Relaxed structures: Fm-3m Ag(111) on P63/mmc Hf(0001)

9 cells of Ag(111) on 7 of Hf(0001), with [1-10] along [5-4-10]; the film is strained by −2.8% and −2.8% in the plane and +2.4% along its normal. The learned potential PET-MAD placed the film on the substrate, for up to three pairs of terminations. DFT then relaxed up to 6 Å on each side of the interface, with the rest of the substrate held and the rest of the film rigid, and the same atoms of each slab alone.

The interface (Ag45Hf35), relaxed in r2SCAN+rVV10:
80
Lattice="-1.5914 8.269 0 -6.3655 -5.5126 0 0 0 35.84" pbc="T T F"
Hf -6.369 -1.838 6.822
Hf -3.186 -1.838 6.822
Hf -4.778 0.919 6.822
Hf -1.595 0.919 6.822
Hf -6.369 3.675 6.822
Hf -3.186 3.675 6.822
Hf -1.595 6.431 6.822
Hf -6.366 -3.676 9.242
Hf -4.775 -0.92 9.242
Hf -1.592 -0.92 9.242
Hf -6.366 1.836 9.242
Hf -3.183 1.836 9.242
Hf -4.775 4.593 9.242
Hf -1.592 4.593 9.242
Hf -6.365 -1.837 11.805
Hf -3.183 -1.837 11.805
Hf -4.774 0.919 11.805
Hf -1.591 0.919 11.805
Hf -6.365 3.675 11.805
Hf -3.183 3.675 11.805
Hf -1.591 6.431 11.805
Hf -4.777 -0.93 14.328
Hf -6.381 1.822 14.347
Hf -6.352 -3.677 14.354
Hf -1.604 -0.909 14.352
Hf -3.182 1.852 14.362
Hf -4.758 4.58 14.362
Hf -1.608 4.584 14.366
Hf -6.348 -1.826 16.78
Hf -3.214 -1.84 16.776
Hf -4.769 0.877 16.771
Hf -1.56 0.919 16.784
Hf -6.368 3.625 16.78
Hf -3.186 3.647 16.821
Hf -1.625 6.448 16.782
Ag -6.348 -5.446 19.209
Ag -4.771 -0.851 19.234
Ag -4.207 -3.502 19.306
Ag -7.343 -0.003 19.346
Ag -2.755 0.983 19.332
Ag -5.329 2.02 19.312
Ag -0.601 2.73 19.338
Ag -3.599 6.515 19.324
Ag -3.173 3.777 19.56
Ag -5.819 -3.949 21.73
Ag -1.566 -0.255 21.741
Ag -6.885 1.573 21.741
Ag -3.693 -2.087 21.755
Ag -6.348 -1.208 21.767
Ag -4.249 0.645 21.764
Ag -2.115 2.469 21.829
Ag -4.788 3.414 21.821
Ag -2.628 5.269 21.835
Ag -5.306 -2.436 24.171
Ag -3.184 -0.598 24.171
Ag -5.836 0.321 24.171
Ag -1.062 1.24 24.171
Ag -3.714 2.158 24.171
Ag -6.367 3.077 24.171
Ag -1.592 3.996 24.171
Ag -4.245 4.915 24.171
Ag -2.123 6.752 24.171
Ag -6.366 -5.503 26.574
Ag -4.244 -3.665 26.574
Ag -6.896 -2.747 26.574
Ag -2.122 -1.828 26.574
Ag -4.774 -0.909 26.574
Ag -7.426 0.01 26.574
Ag -2.652 0.928 26.574
Ag -5.305 1.847 26.574
Ag -3.183 3.685 26.574
Ag -5.835 -3.969 28.992
Ag -3.713 -2.131 28.992
Ag -6.366 -1.212 28.992
Ag -1.592 -0.293 28.992
Ag -4.244 0.625 28.992
Ag -6.896 1.544 28.992
Ag -2.122 2.463 28.992
Ag -4.774 3.382 28.992
Ag -2.652 5.219 28.992

The strained slab of Fm-3m Ag(111) alone (Ag45), relaxed in r2SCAN+rVV10:
45
Lattice="-1.5914 8.269 0 -6.3655 -5.5126 0 0 0 23.04" pbc="T T F"
Ag -6.36 -5.441 6.697
Ag -4.238 -3.603 6.697
Ag -6.89 -2.685 6.697
Ag -2.116 -1.766 6.697
Ag -4.768 -0.847 6.697
Ag -7.421 0.072 6.697
Ag -2.646 0.991 6.697
Ag -5.299 1.909 6.697
Ag -3.177 3.747 6.697
Ag -5.828 -3.909 9.122
Ag -3.706 -2.072 9.122
Ag -6.358 -1.153 9.122
Ag -1.584 -0.234 9.122
Ag -4.237 0.685 9.122
Ag -6.889 1.603 9.122
Ag -2.115 2.522 9.122
Ag -4.767 3.441 9.122
Ag -2.645 5.279 9.122
Ag -5.298 -2.378 11.521
Ag -3.176 -0.541 11.521
Ag -5.829 0.378 11.521
Ag -1.055 1.297 11.521
Ag -3.707 2.216 11.521
Ag -6.359 3.135 11.521
Ag -1.585 4.053 11.521
Ag -4.237 4.972 11.521
Ag -2.115 6.81 11.521
Ag -6.358 -5.446 13.925
Ag -4.236 -3.608 13.925
Ag -6.889 -2.689 13.925
Ag -2.115 -1.77 13.925
Ag -4.767 -0.852 13.925
Ag -7.419 0.067 13.925
Ag -2.645 0.986 13.925
Ag -5.297 1.905 13.925
Ag -3.175 3.742 13.925
Ag -5.828 -3.911 16.343
Ag -3.706 -2.074 16.343
Ag -6.358 -1.155 16.343
Ag -1.584 -0.236 16.343
Ag -4.237 0.683 16.343
Ag -6.889 1.601 16.343
Ag -2.115 2.52 16.343
Ag -4.767 3.439 16.343
Ag -2.645 5.277 16.343
